Monoclinic V9Mo2 from first principles

The starting structure is a guess, made by putting other elements into another crystal's structure, and relaxing or resizing it with learned potentials.

Method
The geometry is from r2SCAN (our DFT code, 500 eV cutoff) under symmetry constraints. Values from PBEsol (our DFT code), the machine-learned potential MACE-MPA-0 and the hybrid HSE06 (our DFT code) follow a separate relaxation.

Computing times, on virtual CPUs of a shared Intel Xeon server
Method | k-points | One run
r2SCAN (our DFT code) | 8×8×5 | 72 s on 4 CPUs
r2SCAN (VASP) | 8×8×5 | not given
PBEsol (our DFT code) | 8×8×5 | 48 s on 4 CPUs
v2-sregTM (VASP) | 8×8×5 | not given
r2SCAN (our DFT code, second run) | 8×8×5 | 68 s on 2 CPUs
HSE06 (our DFT code) | 8×8×5 | 2.3 min on 16 CPUs
HISS (our DFT code) | 8×8×5 | 1.7 min on 12 CPUs
MACE-MPA-0 | n/a | under 1 s on 1 CPU
One run is the wall time to compute the 11-atom cell from scratch, at fixed geometry with those k-points, plus any analysis of its bands, orbitals and charges, which differs between methods.

HSE06 tends to make a metal's bands too wide and its moments too large, so a GGA is often nearer to measurement. The density of states is a broadened average over interpolated bands, and can be 20% or more from the value at the Fermi level itself. The k-mesh alone can make changes of about 3% in the density of states, so its trend here is hardly resolved.

Structure
The crystal is monoclinic (C2/m). Its primitive cell in POSCAR format:
V9Mo2
1.0
6.2256 -2.147 0.0418
6.2256 2.147 0.0418
-3.2674 0 5.5929
V Mo
9 2
Direct
0 0 0
0.0885 0.0885 0.4521
0.9115 0.9115 0.5479
0.18 0.18 0.916
0.82 0.82 0.084
0.3645 0.3645 0.8168
0.6355 0.6355 0.1832
0.4524 0.4524 0.268
0.5476 0.5476 0.732
0.274 0.274 0.3598
0.726 0.726 0.6402

Properties
Property | r2SCAN | PBEsol | MACE-MPA-0 | HSE06
Formation energy (eV/atom) | −0.060 | −0.058 | −0.056 | −0.067
Bulk modulus (GPa) | n/a | 211 | 201 | n/a
Density of states within 0.4 eV of E_F (states/eV per atom) | 1.29 | 1.32 | n/a | 0.94
Shear modulus (GPa) | n/a | 49 | 37 | n/a

Stability
At 0 K, PBEsol finds no imaginary vibration at the zone centre.